Relaxed surfaces of STe3Zn4 (Pmc21)

Miller indices refer to the conventional cell with roughly a = 8.4 Å, b = 7.2 Å, c = 6.9 Å. A slab's termination, or an adsorbate's site, needn't be the most stable one. Unless it was free, the lattice is the bulk crystal's, which may come from another functional.

A (100) slab (4 S, 12 Te and 16 Zn atoms), relaxed in r2SCAN with the first 16 atoms held:
32
Lattice="6.8736 0 0 0 7.2183 0 0 0 29.1663" pbc="T T F"
Te 6.86 1.233 11.333
Zn 4.239 1.261 11.333
Zn 0.802 5.957 11.333
Te 3.424 5.986 11.333
Zn 0.791 2.308 13.631
Te 3.434 2.386 13.55
Te 6.87 4.833 13.55
Zn 4.228 4.91 13.631
Zn 4.504 1.003 15.535
S 0.018 1.128 15.535
S 3.455 6.09 15.535
Zn 1.068 6.216 15.535
Zn 0.791 2.308 17.44
Zn 4.228 4.91 17.44
Te 3.434 2.386 17.52
Te 6.87 4.833 17.52
S 0.045 1.124 7.174
S 3.482 6.095 7.174
Zn 4.758 0.678 7.646
Zn 1.321 6.541 7.646
Zn 0.803 2.284 9.025
Zn 4.239 4.934 9.025
Te 3.45 2.418 9.081
Te 0.013 4.8 9.081
Te 6.833 1.22 19.683
Te 3.396 5.998 19.683
Zn 4.191 1.309 19.828
Zn 0.754 5.909 19.828
Zn 1.096 2.794 21.409
Zn 4.533 4.425 21.409
Te 3.468 2.227 22.168
Te 0.032 4.991 22.168

A (110) slab (4 S, 12 Te and 16 Zn atoms), relaxed in r2SCAN:
32
Lattice="6.8736 0 0 0 11.0794 0 0 0 24.7047" pbc="T T F"
Te 3.461 1.818 7.044
Te 6.873 10.105 7.582
Zn 1.091 1.334 7.846
Zn 4.489 10.845 8.178
S 3.417 5.597 8.83
Te 6.778 3.337 9.048
Zn 4.077 3.392 9.07
Zn 1.268 5.525 9.429
Zn 0.722 9.318 9.982
Te 3.396 9.391 10.048
Zn 4.441 6.938 10.403
S 6.843 7.102 10.508
Te 3.347 2.35 11.424
Zn 0.71 2.382 11.4
Te 6.817 10.995 11.903
Zn 4.162 10.964 12.026
Zn 0.725 6.492 12.679
Te 3.381 6.461 12.802
Zn 4.147 3.995 13.305
Te 6.784 4.027 13.281
S 3.406 10.354 14.197
Zn 1.004 10.518 14.302
Zn 4.159 8.138 14.723
Te 6.833 8.065 14.656
Zn 4.705 0.851 15.276
Zn 0.641 2.984 15.635
Te 3.342 3.04 15.657
S 6.854 0.78 15.875
Zn 1.052 6.611 16.527
Zn 4.528 5.042 16.859
Te 3.436 7.351 17.123
Te 0.024 4.558 17.661

A (100) slab (4 S, 12 Te and 16 Zn atoms), relaxed in r2SCAN with the first 14 atoms held:
32
Lattice="6.8736 0 0 0 7.2183 0 0 0 28.8527" pbc="T T F"
Te 3.434 2.386 11.1
Te 6.87 4.833 11.1
Te 6.86 1.233 13.317
Zn 4.239 1.261 13.317
Zn 0.802 5.957 13.317
Te 3.424 5.986 13.317
Te 3.434 2.386 15.535
Te 6.87 4.833 15.535
Zn 0.791 2.308 15.616
Zn 4.228 4.91 15.616
Zn 4.504 1.003 17.52
S 0.018 1.128 17.52
S 3.455 6.09 17.52
Zn 1.068 6.216 17.52
Te 3.468 2.314 6.922
Te 0.031 4.904 6.922
Zn 1.041 2.668 7.734
Zn 4.478 4.55 7.734
Zn 4.46 1.06 9.017
Zn 1.024 6.159 9.017
S 0.018 1.127 9.138
S 3.454 6.092 9.138
Zn 0.79 2.304 11.05
Zn 4.226 4.915 11.05
Zn 0.771 2.259 19.477
Te 3.439 2.387 19.513
Te 0.002 4.832 19.513
Zn 4.208 4.959 19.477
Zn 4.56 0.846 21.263
Zn 1.124 6.373 21.263
Te 0.096 1.407 21.879
Te 3.533 5.812 21.879

A (230) slab (10 S, 30 Te and 40 Zn atoms), relaxed in r2SCAN:
80
Lattice="6.8736 0 0 0 29.056 0 0 0 22.978" pbc="T T F"
Te 0.004 22.636 6.941
Te 6.855 0.514 7.063
Te 3.415 3.396 7.132
Te 3.464 10.204 7.07
Te 3.441 17.632 7.058
Te 6.857 7.59 7.332
S 6.861 15.079 7.331
S 3.389 24.978 7.452
Zn 4.694 15.519 7.742
Zn 4.479 23.027 7.73
Zn 4.486 1.163 7.793
Zn 1.047 2.72 7.834
Zn 1.044 9.856 7.781
Zn 1.059 17.014 7.763
Zn 1.195 24.678 7.964
Zn 4.431 8.041 8.08
Zn 0.728 21.351 9.105
Te 3.361 21.203 9.211
Zn 4.43 26.034 9.233
Zn 4.175 11.408 9.284
Te 3.379 13.948 9.327
Zn 0.731 14.052 9.264
Te 6.819 18.808 9.302
Zn 0.697 28.337 9.274
Zn 4.124 4.413 9.45
Te 6.809 11.51 9.415
Zn 4.155 18.635 9.397
S 6.831 26.069 9.357
Te 3.372 28.464 9.364
Te 6.793 4.328 9.544
S 3.393 6.679 9.639
Zn 0.971 6.781 9.641
Zn 0.717 24.99 11.334
Zn 4.157 15.366 11.44
S 3.399 17.629 11.426
Zn 4.154 22.502 11.357
Te 6.789 22.451 11.374
Te 3.37 25.005 11.448
Te 6.806 0.464 11.53
Zn 4.435 7.734 11.497
Zn 0.721 10.104 11.538
Te 3.381 10.183 11.495
Te 6.818 15.287 11.483
Zn 0.998 17.736 11.481
Zn 4.154 0.479 11.644
Zn 0.717 2.967 11.621
Te 3.353 3.018 11.604
S 6.836 7.841 11.552
Zn 4.408 18.688 13.337
S 6.83 18.791 13.339
Te 3.357 21.142 13.434
Zn 0.687 21.057 13.528
Zn 0.718 6.835 13.581
Te 3.372 13.96 13.563
Te 6.809 26.062 13.614
S 3.394 28.457 13.621
Te 3.382 6.662 13.676
Zn 4.168 11.418 13.714
Te 6.816 11.521 13.651
Zn 0.738 14.061 13.694
Zn 4.134 26.188 13.704
Zn 0.994 28.491 13.745
Te 6.798 4.267 13.767
Zn 4.165 4.119 13.873
Zn 0.995 17.429 14.898
Zn 4.631 0.792 15.014
Zn 4.484 22.75 15.144
Zn 1.042 2.442 15.248
Zn 4.496 8.456 15.215
Zn 1.258 9.95 15.236
Zn 4.481 15.614 15.197
Zn 1.049 24.307 15.185
S 6.825 0.492 15.526
S 3.424 10.391 15.647
Te 3.42 17.879 15.646
Te 6.852 22.074 15.846
Te 0.004 7.838 15.92
Te 0.028 15.266 15.908
Te 3.418 24.956 15.915
Te 3.441 2.834 16.037

A (120) slab (8 S, 24 Te and 32 Zn atoms), relaxed in r2SCAN:
64
Lattice="6.8736 0 0 0 18.2948 0 0 0 27.0269" pbc="T T F"
Te 0.03 4.959 6.904
S 3.407 7.238 7.632
Zn 4.518 5.278 7.744
Te 6.87 11.869 7.744
Te 3.442 14.721 7.993
Zn 1.211 6.895 8.116
Zn 4.494 12.439 8.525
Te 0.045 0.824 8.639
Zn 1.069 14.018 8.657
Zn 0.644 3.354 8.901
Te 3.336 3.315 9.009
Zn 4.532 1.036 9.475
Zn 4.446 8.132 9.499
S 6.847 8.157 9.632
Zn 0.727 10.415 9.811
Te 3.4 10.533 9.936
Zn 4.166 15.585 10.365
Te 6.833 15.529 10.462
S 3.431 17.825 10.835
Zn 1.003 17.984 10.802
Te 6.801 4.347 11.254
Zn 4.172 4.375 11.316
Zn 0.726 6.878 11.489
Te 3.376 6.86 11.586
Te 6.828 11.456 12.151
Zn 4.183 11.407 12.33
Te 3.38 13.954 12.346
Zn 0.754 13.946 12.397
Zn 4.461 0.364 12.824
S 6.85 0.43 12.847
Zn 0.721 2.661 13.146
Te 3.37 2.756 13.208
Te 6.807 7.815 13.819
Zn 4.157 7.91 13.881
S 3.414 10.141 14.18
Zn 1.025 10.207 14.203
Zn 4.19 14.921 14.63
Te 6.817 14.912 14.681
Zn 0.746 17.459 14.697
Te 3.391 17.41 14.875
Te 6.813 3.711 15.441
Zn 4.163 3.693 15.538
Zn 0.735 6.196 15.711
Te 3.364 6.225 15.773
Zn 4.44 10.882 16.225
S 6.868 11.041 16.192
Te 3.396 13.337 16.565
Zn 0.73 13.281 16.662
Te 6.836 0.038 17.091
Zn 4.164 0.156 17.216
S 3.41 2.414 17.395
Zn 1.009 2.439 17.528
Zn 1.095 9.535 17.552
Te 6.773 7.257 18.018
Zn 4.081 7.217 18.126
Te 3.481 9.747 18.388
Zn 4.506 14.848 18.37
Zn 1.057 16.427 18.502
Zn 4.647 3.677 18.911
Te 0.005 14.145 19.034
Zn 1.081 5.293 19.283
Te 3.433 16.997 19.283
S 6.844 3.334 19.395
Te 3.467 5.612 20.123

A (010) slab (4 S, 12 Te and 16 Zn atoms), relaxed in r2SCAN:
32
Lattice="6.8736 0 0 0 8.4053 0 0 0 26.2495" pbc="T T F"
Te 0.076 2.001 6.916
Te 0.076 6.404 6.916
Zn 4.571 1.916 7.767
Zn 4.571 6.489 7.767
Zn 0.655 4.203 8.178
Te 3.351 4.203 8.228
Zn 0.913 0 8.41
S 3.438 0 8.441
Zn 4.458 0 10.607
S 6.844 0 10.628
Te 6.811 4.203 10.713
Zn 4.191 4.203 10.754
Zn 0.731 1.911 11.797
Zn 0.731 6.494 11.797
Te 3.373 2.005 11.921
Te 3.373 6.4 11.921
Te 6.81 2.005 14.328
Te 6.81 6.4 14.328
Zn 4.168 1.911 14.453
Zn 4.168 6.494 14.453
Zn 0.754 4.203 15.496
Te 3.375 4.203 15.537
Zn 1.022 0 15.642
S 3.407 0 15.621
S 0.001 0 17.809
Zn 4.35 0 17.839
Te 6.788 4.203 18.022
Zn 4.092 4.203 18.072
Zn 1.135 1.916 18.482
Zn 1.135 6.489 18.482
Te 3.513 2.001 19.333
Te 3.513 6.404 19.333

A (210) slab (6 S, 18 Te and 24 Zn atoms), relaxed in r2SCAN:
48
Lattice="6.8736 0 0 0 16.7052 0 0 0 23.1735" pbc="T T F"
Te 3.501 15.806 6.91
Te 3.538 11.422 7.072
Te 3.493 7.274 7.212
S 3.428 3.272 7.469
Zn 1.158 11.438 7.848
Zn 1.162 15.745 7.823
Zn 1.297 3.406 8.087
Zn 1.134 7.12 8.108
Zn 4.089 13.666 8.315
Zn 4.068 1.23 8.355
Te 6.773 1.231 8.401
Zn 4.354 5.146 8.485
Te 6.78 13.592 8.535
S 6.844 5.207 8.673
Te 6.792 9.344 8.717
Zn 4.056 9.392 8.689
Zn 0.709 1.056 10.927
Te 3.341 1.054 10.919
Zn 0.72 5.3 10.947
Te 3.373 13.506 10.886
Te 3.373 5.322 10.959
S 3.384 9.488 10.992
Zn 0.73 13.376 11.078
Zn 0.995 9.577 11.164
Zn 4.432 11.357 12.009
Zn 4.167 7.558 12.096
Zn 4.146 3.173 12.247
S 6.821 11.446 12.182
Zn 4.157 15.634 12.227
Te 6.81 15.612 12.215
Te 6.778 3.175 12.255
Te 6.81 7.429 12.287
Zn 0.619 11.542 14.484
Te 3.355 11.59 14.456
S 3.407 15.727 14.5
Te 3.343 7.343 14.638
Zn 0.917 15.789 14.689
Zn 0.632 2.999 14.819
Te 3.336 2.998 14.773
Zn 0.652 7.268 14.859
Zn 4.734 0.823 15.086
Zn 4.571 13.815 15.066
Zn 4.595 9.496 15.326
Zn 4.599 5.189 15.351
S 6.865 0.957 15.704
Te 0.056 13.66 15.961
Te 0.101 9.513 16.101
Te 0.064 5.128 16.264
